Relaxed surfaces of Y27Ge53 (C2)

Miller indices refer to the conventional cell with roughly a = 6.8 Å, b = 11.7 Å, c = 42.3 Å, beta = 96.1°. A slab's termination, or an adsorbate's site, needn't be the most stable one. Unless it was free, the lattice is the bulk crystal's, which may come from another functional.

A (111) slab (159 Ge and 81 Y atoms), relaxed in LDA with the first 66 atoms held:
240
Lattice="6.7539 0 0 -1.1275 42.9003 0 0 0 34.1001" pbc="T T F"
Ge 2.706 6.865 14.723
Ge 1.114 15.243 14.762
Ge 0.018 23.73 14.839
Y 5.614 30.946 15.123
Y 2.241 39.369 15.143
Ge 0.214 41.51 15.057
Y 0.031 4.874 15.195
Y 3.341 13.29 15.199
Ge 0.207 37.277 15.198
Ge 1.996 2.724 15.26
Ge 4.494 2.947 15.628
Ge 2.2 20.526 15.596
Ge 2.871 28.907 15.572
Ge 4.471 37.361 15.598
Ge 1.112 11.282 15.686
Ge 4.489 19.595 15.748
Y 5.485 26.979 16.008
Y 3.347 9.3 16.146
Ge 5.381 11.394 16.1
Y -0.083 17.672 16.093
Y 2.246 35.372 16.061
Y 6.628 0.902 16.168
Ge 5.377 7.205 16.185
Ge 1.106 25.434 16.378
Ge 4.484 33.394 16.525
Ge 1.107 7.317 16.623
Ge 2.862 41.795 16.566
Ge 4.489 15.614 16.68
Ge 3.286 24.165 16.677
Ge 0.216 33.473 16.948
Y 2.255 31.378 16.975
Y 5.618 39.795 16.986
Y 3.332 5.322 17.081
Y 0.015 13.734 17.106
Ge 1.992 15.865 17.051
Ge 1.11 22.559 17.054
Ge 0.224 29.253 17.055
Ge 5.688 20.955 17.434
Ge 4.485 29.433 17.447
Ge 1.116 3.322 17.546
Ge 1.11 37.813 17.505
Ge 2.725 11.738 17.57
Ge 1.113 19.684 17.731
Y 5.601 35.812 17.947
Ge 3.621 37.91 17.911
Y 3.378 1.329 17.996
Ge 5.368 3.422 17.962
Y -0.005 9.743 18.036
Y 2.286 27.449 18.026
Ge 0.237 42.141 18.043
Y 3.489 18.135 18.083
Ge 4.484 25.526 18.361
Ge 2.871 33.819 18.416
Ge 4.484 7.749 18.506
Ge 6.104 16.213 18.542
Ge 0.018 24.592 18.514
Ge 4.487 42.171 18.478
Ge 1.98 7.845 18.935
Y 5.581 31.823 18.884
Y -0.019 5.749 18.965
Y 3.358 14.186 19.044
Y 2.213 40.246 18.956
Ge 5.36 12.091 19.072
Ge 2.203 21.388 19.27
Ge 1.106 29.948 19.33
Ge -0.523 38.259 19.402
Ge 2.131 17.38 7.849
Ge 5.548 9.532 7.891
Ge 4.518 17.434 7.929
Ge 1.267 9.53 7.953
Y 3.362 11.475 7.963
Ge -0.175 35.645 8.035
Y 3.441 7.67 8.74
Ge 2.157 14.038 8.703
Ge -0.018 31.627 8.699
Y 2.122 33.619 8.72
Y -0.06 15.896 8.788
Ge 4.273 31.563 8.797
Ge 5.502 5.519 8.86
Ge 4.62 13.912 8.885
Ge 3.61 36.086 9.421
Y -0.01 11.989 9.491
Y 2.114 29.751 9.554
Ge 5.522 1.444 9.708
Y 3.443 3.524 9.657
Ge -0.037 27.623 9.729
Y -0.98 37.931 9.702
Ge 1.232 1.625 9.79
Ge 5.474 18.787 9.786
Ge 1.136 18.218 10.002
Ge 1.166 36.053 9.98
Ge 4.567 9.978 10.129
Ge 2.029 10.038 10.313
Ge 4.473 24.279 10.303
Y 5.585 34.047 10.347
Y -0.048 7.914 10.364
Y 1.977 25.56 10.408
Ge 2.017 5.875 10.457
Y 3.361 16.345 10.478
Ge 0.01 23.312 10.587
Ge 0.056 40.459 10.632
Y 2.118 42.588 10.567
Ge 1.004 32.078 10.927
Ge 4.451 6.004 10.984
Ge 1.14 14.286 10.993
Ge 3.528 32.126 11.136
Ge 3.581 27.873 11.236
Y 5.595 29.998 11.187
Y -0.09 4.021 11.276
Ge 5.404 14.48 11.295
Ge 4.789 21.713 11.262
Y 3.407 12.409 11.45
Y 2.237 38.444 11.356
Ge 2.312 19.643 11.668
Ge 1.145 28.104 11.782
Ge 4.495 36.425 11.822
Ge 4.527 2.006 11.903
Ge 6.318 10.398 11.874
Ge 4.487 18.457 12.061
Ge 1.989 2.088 12.156
Y -1.091 42.849 12.203
Y 5.663 26.101 12.25
Y 2.224 34.467 12.315
Ge 0.222 36.571 12.274
Ge 3.595 40.817 12.3
Y 3.348 8.423 12.373
Y 0.094 16.839 12.387
Ge 3.468 23.564 12.566
Ge 1.072 24.125 12.697
Ge -0.695 32.475 12.716
Ge 1.087 6.407 12.766
Ge 1.136 40.845 12.796
Ge 2.727 14.887 12.867
Y 2.203 30.506 13.211
Y 5.629 38.956 13.226
Y 3.343 4.418 13.297
Ge 5.368 6.522 13.254
Ge 2.038 10.784 13.433
Y -0.002 12.859 13.366
Ge 5.572 20.164 13.545
Ge 4.462 28.599 13.549
Ge 6.215 2.435 13.706
Ge 2.842 36.931 13.71
Ge 4.549 10.836 13.761
Ge 1.096 19.181 13.823
Y 2.303 26.515 14.028
Ge 0.178 28.546 14.054
Y 3.446 0.447 14.169
Y 5.59 34.923 14.226
Y 0.011 8.861 14.275
Ge 5.367 15.232 14.313
Ge 3.567 32.84 14.286
Y 3.303 17.298 14.42
Ge 4.495 24.653 14.544
Ge 1.052 32.918 14.608
Ge 4.492 41.373 14.616
Ge 2.716 3.764 19.442
Ge 1.09 12.208 19.534
Ge 4.508 20.525 19.53
Y 5.706 27.828 19.702
Y 0.097 1.745 19.824
Ge 3.607 29.867 19.767
Y 3.351 10.179 19.943
Ge 0.203 34.183 19.934
Y 2.24 36.286 19.866
Ge 2.026 16.569 20.127
Y -0.089 18.607 20.077
Ge 1.127 25.913 20.303
Ge 1.169 42.665 20.338
Ge 6.186 8.195 20.443
Ge 4.485 34.298 20.39
Ge 4.543 16.575 20.52
Ge 3.413 24.963 20.564
Y 2.238 32.26 20.772
Y 5.625 40.71 20.844
Ge 5.376 4.03 20.924
Y 3.39 6.209 20.852
Ge 3.662 42.855 20.855
Y -0.057 14.59 20.968
Ge 3.601 38.642 21.026
Ge -0.554 30.276 21.246
Ge 1.089 38.713 21.261
Ge 1.089 4.321 21.352
Ge 4.453 12.599 21.35
Ge 1.072 20.976 21.4
Y 3.19 18.995 21.488
Y 2.121 28.287 21.689
Ge 5.333 21.288 21.787
Y 5.675 36.685 21.826
Y 3.215 2.222 21.859
Y -0.032 10.687 21.928
Ge 2.013 12.748 21.861
Ge 2.014 8.557 21.992
Ge 4.48 26.675 22.047
Ge 4.539 8.632 22.246
Ge 1.181 34.703 22.173
Ge 0.765 0.267 22.254
Ge 1.169 16.912 22.528
Ge -0.097 25.501 22.459
Ge 4.129 23.425 22.601
Y 2.184 41.11 22.643
Y 3.447 15.108 22.747
Y 5.668 32.776 22.706
Ge 5.381 17.251 22.849
Ge 3.579 30.664 22.804
Ge 3.65 34.842 22.763
Y -0.046 6.63 22.889
Ge 1.065 30.735 23.088
Ge 4.441 4.661 23.156
Ge 5.553 13.106 23.437
Ge 2.313 21.733 23.444
Ge 4.308 39.216 23.41
Y 2.166 37.161 23.495
Ge 0.043 39.125 23.498
Y 6.665 2.718 23.587
Y 3.457 10.962 23.602
Y 5.586 28.76 23.612
Ge 2.009 4.701 23.716
Y 0.269 19.556 23.696
Ge 4.702 0.59 23.778
Ge 4.132 20.043 23.981
Ge 1.095 26.932 24.106
Ge 2.784 17.765 24.211
Ge 1.286 9.108 24.342
Ge 3.492 26.344 24.327
Ge 0.062 35.175 24.27
Ge 2.29 0.396 24.35
Y 2.149 33.059 24.426
Y 3.436 7.104 24.469
Ge 5.578 9.105 24.456
Y 5.628 41.642 24.514
Ge 4.342 31.287 25.154
Ge 5.554 5.118 25.255
Ge 0.021 31.142 25.325
Y 2.274 29.274 25.357
Y 3.544 2.956 25.453
Ge 5.546 1.043 26.115
Ge 1.114 1.619 26.142
Ge 4.445 27.703 26.175
Ge 0.072 27.808 26.238

A (11-1) slab (106 Ge and 54 Y atoms), relaxed in LDA with the first 60 atoms held:
160
Lattice="6.7539 0 0 -1.1296 41.825 0 0 0 26.9143" pbc="T T F"
Ge 1.98 5.741 11.294
Ge 4.489 17.914 11.428
Ge 2.2 18.851 11.536
Y 2.302 25.044 11.649
Ge 1.992 13.971 11.667
Ge 0.018 22.141 11.681
Ge 4.485 23.089 11.663
Ge 4.482 27.174 11.852
Y 2.203 29.099 11.934
Ge -0.507 31.147 12.027
Y 2.223 33.193 12.119
Ge 5.374 1.54 12.207
Ge 4.486 35.238 12.238
Ge 0.224 26.992 12.263
Y 2.24 37.287 12.279
Ge -0.516 39.325 12.42
Ge 1.118 1.655 12.621
Ge 5.36 9.789 12.583
Y 2.122 41.366 12.584
Y 3.409 3.627 12.73
Ge 0.243 35.221 12.656
Ge 6.084 5.672 12.818
Y 3.374 7.719 12.92
Ge 1.112 9.764 13.001
Y 3.358 11.812 13.126
Ge 6.104 13.899 13.196
Y 3.489 15.873 13.278
Ge 1.113 17.46 13.361
Ge 5.688 18.764 13.421
Ge 1.11 20.411 13.493
Ge 3.286 22.058 13.567
Ge 1.106 23.361 13.626
Ge 3.611 31.075 13.571
Y 5.485 24.949 13.691
Ge 2.871 26.922 13.796
Y 5.614 29.006 13.919
Ge 3.612 39.256 13.935
Ge 1.106 31.057 13.987
Y 5.602 33.103 14.098
Ge 2.853 35.151 14.185
Ge 2.001 5.6 14.317
Y 5.589 37.184 14.298
Ge 1.109 39.167 14.362
Y 5.626 41.278 14.459
Ge 4.494 1.493 14.569
Y -0.044 3.544 14.667
Ge 1.999 13.829 14.723
Ge 4.485 5.589 14.769
Y -0.029 7.627 14.851
Ge 4.49 9.659 14.948
Ge 1.992 1.476 14.996
Y -0.034 11.723 15.026
Ge 4.491 13.722 15.138
Y -0.066 15.776 15.346
Ge 4.489 17.73 15.325
Ge 2.203 18.68 15.306
Ge 0.224 26.851 15.317
Ge 2.005 9.654 15.376
Ge 0.018 21.969 15.451
Ge 4.484 22.909 15.558
Ge 4.586 24.569 7.537
Ge -0.183 22.984 7.61
Ge -0.068 27.315 7.836
Y 1.884 25.158 7.894
Ge 0.024 31.246 7.88
Ge 4.329 31.373 7.976
Ge 0.087 35.417 8.144
Y 2.227 29.286 8.223
Ge 5.002 21.059 8.267
Ge 0.041 39.559 8.269
Y 2.153 33.286 8.397
Ge 4.341 39.445 8.39
Ge 1.16 1.802 8.549
Ge 4.166 27.043 8.525
Y 2.15 37.513 8.586
Ge 5.552 5.885 8.65
Y 2.25 41.503 8.742
Ge 1.231 5.864 8.838
Y 3.338 3.86 8.951
Ge 1.123 9.963 8.963
Ge 5.487 14.229 9.043
Ge 5.389 1.755 9.148
Y 3.334 7.842 9.141
Ge 1.194 14.005 9.201
Y 3.317 12.04 9.327
Ge 3.579 22.884 9.314
Ge 1.185 18.108 9.385
Ge 5.368 9.925 9.524
Y 3.196 16.029 9.625
Ge 1.109 23.142 9.749
Ge 1.307 27.176 9.931
Ge 3.566 35.344 9.854
Y 5.675 29.127 9.958
Ge 6.025 19.514 10.073
Y 5.806 25.173 10.103
Ge 1.082 31.229 10.129
Y 5.635 33.316 10.102
Ge 1.115 35.318 10.325
Y 5.653 37.332 10.311
Ge 3.606 31.173 10.391
Ge 1.109 39.42 10.517
Y -1.035 41.494 10.47
Ge 2.564 1.671 10.637
Y 0.017 3.708 10.71
Ge 3.63 39.454 10.817
Ge 4.495 5.761 10.895
Y 0.029 7.836 10.905
Ge 2.575 9.856 11.028
Y 0.024 11.908 11.09
Y -0.079 16.052 11.195
Ge 4.487 13.833 11.273
Y 2.244 24.854 15.744
Ge 4.461 26.894 15.726
Ge 0.222 35.067 15.811
Y 2.27 28.952 15.895
Ge 4.492 30.967 15.894
Y 2.256 32.963 16.108
Ge 4.447 35.042 16.076
Y 2.264 37.122 16.303
Ge 4.538 39.117 16.262
Ge 0.187 30.935 16.367
Y 2.391 41.136 16.389
Ge 5.937 1.389 16.53
Y 3.398 3.451 16.679
Ge 1.157 5.481 16.651
Ge 0.242 39.152 16.779
Y 3.42 7.499 16.877
Ge 5.981 9.572 16.886
Ge 5.461 5.457 17.089
Y 3.442 11.623 17.053
Ge 1.155 13.556 17.055
Y 3.331 15.626 17.092
Ge 1.191 17.603 17.298
Ge 5.45 13.637 17.471
Ge 5.554 18.123 17.49
Y 5.628 24.753 17.47
Ge 1.012 22.864 17.611
Y 5.517 28.771 17.632
Ge 3.392 22.991 17.833
Ge 0.942 26.857 17.77
Y 5.52 32.983 17.823
Ge 2.027 1.246 17.921
Ge 3.4 26.696 17.974
Y 5.558 36.947 17.979
Ge 3.455 30.86 18.069
Ge 0.935 34.921 18.232
Ge 2.076 9.5 18.341
Ge 3.394 34.995 18.332
Y 5.501 41.088 18.287
Y 0.099 3.325 18.422
Ge 3.434 39.016 18.416
Ge 4.523 1.307 18.604
Y 0.112 7.448 18.612
Ge 2.227 5.346 18.82
Y 0.085 11.485 18.834
Ge 4.601 9.485 18.981
Y 0.096 15.534 19.033
Ge 2.266 13.575 19.204
Ge 4.602 17.151 19.5
Ge 2.257 17.172 19.557

A (021) slab (106 Ge and 54 Y atoms), relaxed in LDA with the first 80 atoms held:
160
Lattice="6.7549 0 0 1.1187 42.1867 0 0 0 29.5153" pbc="T T F"
Ge 6.499 34.157 11.897
Ge 4.752 12.667 11.955
Y 1.239 23.83 11.984
Ge 2.236 38.269 12.026
Y 6.731 10.539 12.093
Ge 1.378 0.19 12.161
Ge 3.851 25.788 12.247
Ge 2.256 12.449 12.351
Y 4.496 40.274 12.438
Y 1.111 27.861 12.509
Ge 5.637 0.129 12.592
Y 6.828 14.551 12.748
Y 3.417 2.158 12.847
Ge 5.619 29.889 12.824
Ge 2.252 16.498 12.916
Ge 4.541 17.44 12.985
Y 1.121 31.917 13.094
Ge 5.639 4.188 13.173
Ge 3.113 29.83 13.236
Ge 1.362 8.299 13.307
Y 3.398 6.212 13.445
Ge 6.71 20.705 13.442
Ge 3.868 33.949 13.377
Ge 1.375 4.118 13.597
Ge 2.244 21.629 13.635
Ge 5.632 8.225 13.728
Y 1.13 35.976 13.674
Ge 6.499 25.577 13.762
Ge 5.616 37.929 13.945
Y 3.403 10.268 14.034
Y 4.423 23.548 14.007
Y 1.119 40.037 14.133
Ge 2.241 25.678 14.203
Ge 5.632 12.253 14.29
Ge 3.118 37.936 14.383
Y 3.435 14.31 14.466
Y 4.52 27.585 14.479
Ge 3.376 42.115 14.531
Ge 1.37 12.279 14.722
Y 6.743 1.881 14.807
Ge 5.631 16.226 14.848
Ge 7.235 29.612 14.765
Ge 6.503 33.731 14.925
Ge 1.163 17.151 15.041
Ge 5.874 41.988 14.951
Ge 4.006 3.912 15.078
Y 4.503 31.645 15.051
Ge 2.25 33.674 15.323
Y 6.752 5.944 15.364
Ge 3.333 20.418 15.498
Ge 5.621 21.361 15.567
Y 4.504 35.69 15.634
Ge 2.255 7.967 15.661
Y 1.061 23.307 15.726
Y 6.763 10.004 15.915
Ge 7.219 37.79 15.903
Ge 4.76 7.912 16.073
Ge 5.619 25.334 16.121
Ge 4.022 12.069 16.232
Y 4.496 39.754 16.155
Ge 3.134 29.406 16.262
Y 1.094 27.314 16.42
Y 6.634 14.025 16.517
Ge 3.126 25.19 16.53
Ge 1.773 41.712 16.452
Ge 1.371 3.696 16.626
Ge 2.255 15.598 16.728
Ge 5.619 29.362 16.687
Y 3.369 1.618 16.77
Ge 4.432 16.896 16.909
Ge 5.624 3.642 17.025
Y 1.098 31.375 16.968
Ge 2.248 18.523 17.137
Y 3.37 5.667 17.32
Ge 5.612 33.395 17.262
Ge 6.819 20.151 17.365
Ge 3.118 37.518 17.386
Ge 2.241 21.448 17.547
Y 1.079 35.437 17.506
Ge 0.639 7.701 17.603
Ge 5.653 22.832 7.549
Ge 3.276 22.985 7.47
Ge 3.34 26.304 8.082
Y 1.052 24.492 8.231
Ge 5.76 26.581 8.25
Y 1.219 28.351 8.819
Ge 3.282 30.467 8.784
Ge 3.355 34.535 9.289
Y 1.212 32.499 9.415
Ge 6.604 21.656 9.515
Ge 5.81 34.508 9.461
Ge 2.245 22.288 9.675
Ge 3.342 38.601 9.918
Y 4.512 24.129 10.007
Y 1.217 36.441 9.97
Ge 0.911 12.816 10.406
Ge 2.283 26.15 10.351
Ge 6.524 30.23 10.44
Ge 4.526 0.404 10.483
Y 1.121 40.549 10.51
Ge 6.53 26.075 10.631
Y 4.455 28.194 10.584
Ge 1.157 17.038 10.742
Y 3.114 14.852 10.806
Ge 5.521 16.282 10.765
Ge 2.224 30.174 10.938
Ge 4.517 4.469 10.966
Y 6.666 2.445 11.111
Y 4.471 32.159 11.108
Ge 2.069 4.454 11.164
Ge 6.068 18.802 11.248
Ge 3.413 21.059 11.482
Ge 2.266 34.209 11.517
Ge 4.557 8.506 11.6
Ge 6.494 38.335 11.572
Y 6.671 6.401 11.66
Ge 5.629 22.188 11.746
Y 4.462 36.282 11.675
Y 4.63 22.949 17.635
Ge 3.121 33.343 17.728
Ge 1.352 11.804 17.846
Ge 5.632 37.464 17.779
Y 3.351 9.718 17.869
Ge 5.621 11.61 18.149
Ge 5.873 41.558 18.078
Ge 6.742 24.991 18.207
Y 4.571 27.123 18.17
Y 1.124 39.456 18.268
Ge 3.358 41.508 18.349
Y 3.402 13.702 18.52
Y 0.067 1.374 18.713
Ge 5.608 15.664 18.75
Ge 2.429 29.062 18.689
Y 4.583 31.078 18.752
Ge 2.289 3.367 18.924
Ge 1.272 16.248 18.944
Ge 6.734 29.039 18.885
Ge 4.761 7.462 19.188
Y 6.812 5.343 19.314
Y 4.586 35.243 19.326
Ge 4.747 3.296 19.416
Ge 2.241 7.396 19.445
Ge 6.698 33.113 19.383
Y 6.782 9.462 19.847
Ge 2.422 37.162 19.825
Y 4.504 39.236 19.822
Ge 6.714 37.156 20.006
Y 6.813 13.445 20.191
Ge 2.139 11.431 20.305
Y 3.31 1.022 20.448
Ge 4.608 11.58 20.462
Ge 6.595 41.211 20.48
Ge 2.306 41.175 20.581
Ge 2.233 15.079 20.924
Y 3.311 5.202 21.017
Ge 4.625 15.051 20.986
Ge 1.24 3.063 21.076
Y 3.415 9.095 21.445
Ge 5.496 7.128 21.597
Ge 1.209 7.18 21.689

A (021) slab (159 Ge and 81 Y atoms), relaxed in LDA with the first 79 atoms held:
240
Lattice="6.7549 0 0 1.1187 42.1867 0 0 0 35.3076" pbc="T T F"
Y 6.743 1.881 14.807
Ge 5.631 16.226 14.848
Ge 6.503 33.731 14.925
Ge 1.163 17.151 15.041
Ge 5.874 41.988 14.951
Ge 4.006 3.912 15.078
Y 4.503 31.645 15.051
Ge 2.25 33.674 15.323
Y 6.752 5.944 15.364
Ge 3.333 20.418 15.498
Ge 5.621 21.361 15.567
Y 4.504 35.69 15.634
Ge 2.255 7.967 15.661
Y 1.061 23.307 15.726
Y 6.763 10.004 15.915
Ge 7.219 37.79 15.903
Ge 4.76 7.912 16.073
Ge 5.619 25.334 16.121
Ge 4.022 12.069 16.232
Y 4.496 39.754 16.155
Ge 3.134 29.406 16.262
Y 1.094 27.314 16.42
Y 6.634 14.025 16.517
Ge 3.126 25.19 16.53
Ge 1.773 41.712 16.452
Ge 1.371 3.696 16.626
Ge 2.255 15.598 16.728
Ge 5.619 29.362 16.687
Y 3.369 1.618 16.77
Ge 4.432 16.896 16.909
Ge 5.624 3.642 17.025
Y 1.098 31.375 16.968
Ge 2.248 18.523 17.137
Y 3.37 5.667 17.32
Ge 5.612 33.395 17.262
Ge 6.819 20.151 17.365
Ge 3.118 37.518 17.386
Ge 2.241 21.448 17.547
Y 1.079 35.437 17.506
Ge 0.639 7.701 17.603
Ge 1.374 11.856 17.747
Ge 3.121 33.347 17.689
Y 4.617 23.019 17.777
Ge 5.614 37.458 17.818
Y 3.353 9.729 17.885
Ge 7.229 24.977 18.039
Ge 5.874 41.566 17.953
Ge 5.633 11.638 18.144
Y 1.119 39.463 18.23
Y 4.488 27.051 18.302
Ge 3.378 41.505 18.385
Y 3.451 13.74 18.54
Y 0.039 1.348 18.64
Ge 2.242 29.078 18.616
Ge 5.63 15.688 18.709
Ge 1.164 16.629 18.777
Y 4.499 31.106 18.886
Ge 2.262 3.378 18.965
Ge 6.491 29.019 19.028
Ge 4.74 7.488 19.099
Y 6.776 5.401 19.238
Ge 3.332 19.894 19.235
Ge 7.245 33.138 19.17
Ge 4.752 3.307 19.389
Ge 5.621 20.818 19.427
Ge 2.254 7.414 19.52
Y 4.508 35.165 19.466
Ge 3.122 24.767 19.554
Ge 2.239 37.118 19.737
Y 6.78 9.457 19.826
Y 1.045 22.737 19.799
Y 4.496 39.226 19.925
Ge 5.618 24.867 19.996
Ge 2.255 11.442 20.082
Ge 6.495 37.125 20.176
Y 6.812 13.5 20.258
Y 1.143 26.774 20.271
Ge 6.753 41.305 20.323
Ge 4.747 11.468 20.515
Ge 3.286 22.944 7.513
Ge 5.667 22.846 7.58
Ge 3.337 26.33 8.123
Y 1.083 24.477 8.259
Ge 5.771 26.504 8.281
Y 1.213 28.325 8.85
Ge 3.288 30.445 8.818
Ge 3.339 34.521 9.291
Y 1.213 32.5 9.421
Ge 5.803 34.517 9.401
Ge 6.623 21.662 9.54
Ge 2.265 22.256 9.715
Y 4.528 24.117 10.046
Y 1.222 36.433 9.981
Ge 3.311 38.596 9.956
Ge 0.604 13.081 10.435
Ge 2.296 26.13 10.391
Ge 6.491 30.238 10.374
Ge 4.561 0.383 10.506
Ge 5.991 15.368 10.464
Y 1.121 40.542 10.523
Y 4.449 28.194 10.582
Ge 6.537 26.081 10.676
Y 3.099 14.917 10.792
Ge 1.05 17.105 10.853
Ge 4.534 4.483 10.981
Ge 2.187 30.163 10.96
Y 6.658 2.458 11.12
Ge 2.073 4.473 11.104
Y 4.463 32.161 11.089
Ge 5.986 18.858 11.548
Ge 3.45 20.973 11.486
Ge 2.288 34.203 11.53
Ge 4.568 8.533 11.626
Y 4.458 36.284 11.646
Ge 6.5 38.32 11.567
Y 6.666 6.396 11.663
Ge 4.739 12.692 11.846
Ge 5.633 22.166 11.785
Ge 6.523 34.169 11.791
Y 1.232 23.816 12.001
Ge 1.384 0.211 12.126
Y 6.679 10.577 12.147
Ge 2.216 38.255 12.085
Ge 2.205 12.386 12.201
Ge 3.922 25.842 12.266
Y 4.498 40.293 12.302
Ge 4.791 16.801 12.54
Ge 5.663 0.129 12.641
Y 1.116 27.855 12.562
Y 3.425 2.15 12.776
Ge 5.608 29.916 12.762
Y 6.939 14.549 13.033
Ge 2.294 16.537 12.956
Y 1.113 31.927 13.124
Ge 5.599 4.191 13.212
Ge 1.337 8.307 13.292
Ge 3.138 29.835 13.253
Y 3.396 6.262 13.374
Ge 6.692 20.596 13.421
Ge 3.945 33.949 13.362
Ge 1.359 4.135 13.5
Ge 2.223 21.571 13.597
Y 1.113 35.968 13.693
Ge 5.65 8.216 13.757
Ge 6.502 25.562 13.778
Ge 5.592 37.935 13.902
Y 3.416 10.221 13.976
Y 4.401 23.53 14.015
Ge 5.577 12.239 14.228
Ge 2.255 25.665 14.194
Y 1.122 40.032 14.162
Ge 3.128 37.932 14.397
Y 3.454 14.305 14.488
Y 4.53 27.595 14.49
Ge 3.403 42.123 14.484
Ge 1.341 12.273 14.623
Ge 7.205 29.619 14.761
Y 3.367 1.071 20.586
Ge 3.953 28.804 20.578
Ge 2.266 15.438 20.662
Ge 3.145 32.926 20.711
Ge 2.495 41.175 20.72
Y 1.116 30.827 20.82
Ge 0.663 3.093 20.875
Ge 4.546 16.437 20.854
Y 3.358 5.124 21.148
Ge 5.617 32.854 21.179
Ge 2.274 20.476 21.33
Y 1.111 34.892 21.401
Ge 5.575 7.139 21.477
Ge 6.632 19.916 21.505
Y 4.448 22.477 21.586
Y 3.37 9.188 21.688
Ge 3.911 36.972 21.707
Ge 1.331 7.113 21.81
Ge 2.229 24.515 21.883
Y 1.123 38.946 21.929
Ge 0.644 11.244 22.01
Ge 6.533 28.585 22.158
Y 3.275 13.237 22.308
Y 4.492 26.454 22.289
Ge 5.073 40.908 22.257
Ge 4.743 2.882 22.389
Ge 6.542 24.35 22.351
Ge 2.303 28.544 22.415
Y 6.769 0.795 22.531
Ge 5.634 14.88 22.492
Ge 1.058 16.09 22.77
Ge 2.275 2.812 22.874
Y 4.464 30.591 22.86
Ge 5.303 18.207 22.996
Ge 2.178 32.591 22.996
Y 6.771 4.855 23.077
Ge 6.513 36.684 23.29
Ge 3.81 6.872 23.398
Y 4.43 34.578 23.371
Ge 3.327 19.856 23.505
Y 1.358 22.113 23.468
Y 6.715 8.906 23.641
Ge 4.722 10.986 23.605
Ge 6.483 32.529 23.576
Ge 2.271 36.653 23.556
Ge 5.622 20.841 23.692
Ge 2.231 10.82 23.928
Y 1.197 26.33 23.948
Ge 2.481 40.743 23.861
Ge 3.37 24.219 23.988
Y 4.497 38.642 24.089
Ge 6.72 40.698 24.118
Y 6.762 12.916 24.255
Y 3.443 0.556 24.523
Ge 5.802 28.249 24.547
Y 1.209 30.249 24.512
Ge 2.232 14.825 24.561
Ge 5.682 2.56 24.687
Ge 4.647 15.413 24.727
Ge 3.338 28.217 24.652
Ge 1.339 6.645 24.982
Y 3.419 4.526 25.122
Ge 3.287 32.316 25.128
Y 1.198 34.443 25.118
Ge 1.37 2.478 25.239
Ge 5.557 6.602 25.174
Y 3.379 8.665 25.631
Y 1.119 38.43 25.599
Ge 5.782 36.339 25.686
Ge 3.308 36.355 25.8
Y 3.427 12.619 25.98
Ge 5.503 10.634 26.057
Y 6.682 0.206 26.226
Ge 1.211 10.773 26.228
Ge 3.212 40.415 26.26
Ge 5.687 40.376 26.361
Ge 5.604 14.23 26.696
Ge 4.602 2.256 26.828
Y 6.67 4.421 26.769
Ge 1.237 14.188 26.779
Y 6.762 8.287 27.196
Ge 2.098 6.335 27.375
Ge 4.572 6.374 27.445
